Relaxed surfaces of Ra2SiO4 (Pnma)

Miller indices refer to the conventional cell with roughly a = 7.8 Å, b = 6.0 Å, c = 10.5 Å. A slab's termination, or an adsorbate's site, needn't be the most stable one. Unless it was free, the lattice is the bulk crystal's, which may come from another functional.

A (001) slab (16 O, 8 Ra and 4 Si atoms), relaxed in r2SCAN with the first 14 atoms held:
28
Lattice="5.9245 0 0 0 7.748 0 0 0 25.2069" pbc="T T F"
O 1.481 2.36 10.694
Si 4.443 5.958 10.826
Ra 4.443 2.611 10.897
O 4.443 7.59 10.888
O 3.099 5.361 11.549
O 5.787 5.361 11.549
Ra 1.481 7.677 12.01
Ra 1.481 3.803 13.197
O 3.099 1.487 13.658
O 5.787 1.487 13.658
O 4.443 3.716 14.318
Ra 4.443 6.485 14.31
Si 4.443 2.084 14.381
O 1.481 6.234 14.513
Ra 4.443 0.212 8.088
O 0.105 2.262 8.51
O 2.857 2.262 8.51
O 1.481 0.036 9.125
Si 1.481 1.684 9.154
Ra 1.481 4.905 9.192
O 4.443 5.48 9.256
Ra 1.481 1.031 16.014
O 4.443 1.606 15.951
O 1.481 3.91 16.082
Si 1.481 5.558 16.053
O 0.105 6.136 16.697
O 2.857 6.136 16.697
Ra 4.443 4.086 17.119

A (010) slab (32 O, 16 Ra and 8 Si atoms), relaxed in r2SCAN with the first 24 atoms held:
56
Lattice="7.748 0 0 0 10.4737 0 0 0 27.4947" pbc="T T F"
O 1.514 0.709 12.266
Ra 3.945 2.025 12.266
Ra 0.071 3.212 12.266
O 5.388 4.528 12.266
Ra 2.611 6.149 12.266
Si 5.958 6.078 12.266
O 7.59 6.14 12.266
Si 2.084 9.633 12.266
O 3.716 9.57 12.266
Ra 6.485 9.562 12.266
O 5.361 6.801 13.61
O 1.487 8.91 13.61
O 6.261 1.564 13.884
O 2.387 3.673 13.884
Si 5.664 0.841 15.228
Ra 1.263 0.912 15.228
O 4.032 0.903 15.228
O 0.158 4.333 15.228
Ra 5.137 4.325 15.228
Si 1.79 4.396 15.228
O 2.36 5.946 15.228
Ra 7.677 7.262 15.228
Ra 3.803 8.449 15.228
O 6.234 9.765 15.228
O 6.489 1.53 8.137
O 2.615 3.707 8.137
Ra 1.347 1.493 9.002
Ra 5.221 3.744 9.002
Si 5.769 0.686 9.314
O 4.119 0.78 9.275
O 0.245 4.457 9.275
Si 1.895 4.551 9.314
O 2.366 6.124 9.411
O 6.24 9.587 9.411
Ra 7.669 7.223 9.515
Ra 3.795 8.487 9.515
O 6.244 1.447 10.717
O 2.37 3.79 10.717
O 5.398 6.859 10.924
O 1.524 8.852 10.924
O 6.224 1.622 16.571
O 2.35 3.615 16.571
O 5.378 6.684 16.777
O 1.504 9.027 16.777
Ra 3.953 1.986 17.98
Ra 0.079 3.251 17.98
O 1.508 0.887 18.083
O 5.382 4.35 18.083
Si 5.853 5.922 18.18
O 7.503 6.017 18.22
O 3.629 9.694 18.22
Si 1.979 9.788 18.18
Ra 2.527 6.73 18.493
Ra 6.401 8.981 18.493
O 5.133 6.767 19.358
O 1.259 8.944 19.358

A (100) slab (32 O, 16 Ra and 8 Si atoms), relaxed in r2SCAN:
56
Lattice="5.9245 0 0 0 10.4737 0 0 0 31.5579" pbc="T T F"
Ra 1.481 3.175 8.085
O 1.481 5.797 8.284
Ra 1.481 9.186 9.438
O 3.104 1.75 9.459
O 5.783 1.75 9.459
O 4.443 9.867 9.541
Si 1.481 5.942 9.888
Si 4.443 0.959 10.008
O 1.481 4.396 10.495
O 0.18 6.719 10.516
O 2.782 6.719 10.516
Ra 4.443 4.461 10.822
O 4.443 1.025 11.663
Ra 1.481 1.99 11.824
Ra 4.443 8.453 11.855
O 1.481 9.55 12.032
Ra 1.481 6.154 13.195
O 3.106 3.636 13.44
O 5.781 3.636 13.44
O 4.443 5.904 13.402
Si 1.481 9.601 13.679
Si 4.443 4.373 14.03
O 0.13 8.874 14.237
O 2.832 8.874 14.237
O 1.481 0.669 14.26
Ra 4.443 0.899 14.438
Ra 1.481 3.195 15.736
O 4.443 4.357 15.655
Ra 4.443 7.279 15.822
O 1.481 6.117 15.903
Ra 1.481 9.575 17.12
O 3.092 1.6 17.321
O 5.795 1.6 17.321
O 4.443 9.805 17.298
Si 1.481 6.1 17.528
Si 4.443 0.873 17.879
O 0.143 6.838 18.118
O 2.819 6.838 18.118
O 1.481 4.57 18.156
Ra 4.443 4.32 18.363
O 4.443 0.924 19.526
Ra 1.481 2.021 19.703
Ra 4.443 8.483 19.734
O 1.481 9.449 19.895
Ra 1.481 6.013 20.736
O 3.142 3.755 21.042
O 5.745 3.755 21.042
O 4.443 6.078 21.063
Si 1.481 9.515 21.55
Si 4.443 4.532 21.67
O 1.481 0.607 22.017
Ra 4.443 1.288 22.12
O 0.142 8.724 22.099
O 2.821 8.724 22.099
O 4.443 4.676 23.274
Ra 4.443 7.299 23.473

A (011) slab (48 O, 24 Ra and 12 Si atoms), relaxed in r2SCAN with the first 32 atoms held:
84
Lattice="7.748 0 0 0 12.0332 0 0 0 30.8057" pbc="T T F"
Ra 3.945 2.492 12.532
Ra 7.677 8.508 12.532
Ra 0.071 3.525 13.117
Ra 3.803 9.541 13.117
O 6.261 1.294 13.714
O 5.361 7.31 13.714
O 5.388 4.67 13.765
O 6.234 10.687 13.765
Si 5.664 0.003 14.528
Si 5.958 6.019 14.528
Ra 1.263 0.065 14.563
O 4.032 0.057 14.558
Ra 2.611 6.081 14.563
O 7.59 6.074 14.558
O 2.387 3.129 14.752
O 1.487 9.146 14.752
O 5.361 5.987 16.054
O 6.261 12.004 16.054
O 0.158 3.043 16.247
Ra 5.137 3.035 16.243
O 3.716 9.059 16.247
Ra 6.485 9.052 16.243
Si 1.79 3.097 16.278
Si 2.084 9.114 16.278
O 2.36 4.446 17.041
O 1.514 10.463 17.041
O 2.387 1.806 17.092
O 1.487 7.822 17.092
Ra 7.677 5.592 17.689
Ra 3.945 11.608 17.689
Ra 0.071 0.608 18.273
Ra 3.803 6.625 18.273
Ra 4.193 0.413 8.03
Ra 7.429 6.429 8.03
O 6.459 4.219 8.701
O 5.163 10.235 8.701
O 6.392 1.54 8.796
O 5.23 7.556 8.796
O 4.119 2.861 9.286
O 7.503 8.877 9.286
O 1.938 0.072 9.399
Si 5.758 2.925 9.409
O 1.936 6.088 9.399
Si 5.864 8.942 9.409
Ra 1.36 2.954 9.48
Ra 2.514 8.971 9.48
O 6.193 2.957 10.996
Ra 5.011 5.899 10.994
Si 1.612 6.009 11.001
O 5.429 8.973 10.996
Ra 6.611 11.915 10.994
Si 2.262 12.026 11.001
O 3.876 0.011 11.215
O 7.746 6.027 11.215
O 1.526 1.284 11.74
O 2.261 4.649 11.667
O 2.348 7.301 11.74
O 1.614 10.665 11.667
O 5.4 1.815 19.065
O 5.488 4.468 19.138
O 6.222 7.832 19.065
O 6.135 10.484 19.138
O 0.002 3.089 19.59
O 3.872 9.106 19.59
O 2.319 0.143 19.81
Si 6.136 3.107 19.805
Ra 2.737 3.218 19.812
O 1.555 6.16 19.81
Si 5.486 9.124 19.805
Ra 1.137 9.234 19.812
Ra 5.234 0.145 21.326
Ra 6.388 6.162 21.326
Si 1.884 0.174 21.397
O 5.812 3.028 21.407
Si 1.99 6.191 21.397
O 5.81 9.045 21.407
O 0.245 0.239 21.52
O 3.629 6.256 21.52
O 2.518 1.56 22.01
O 1.356 7.577 22.01
O 1.289 4.898 22.105
O 2.585 10.914 22.105
Ra 0.319 2.687 22.775
Ra 3.555 8.704 22.775
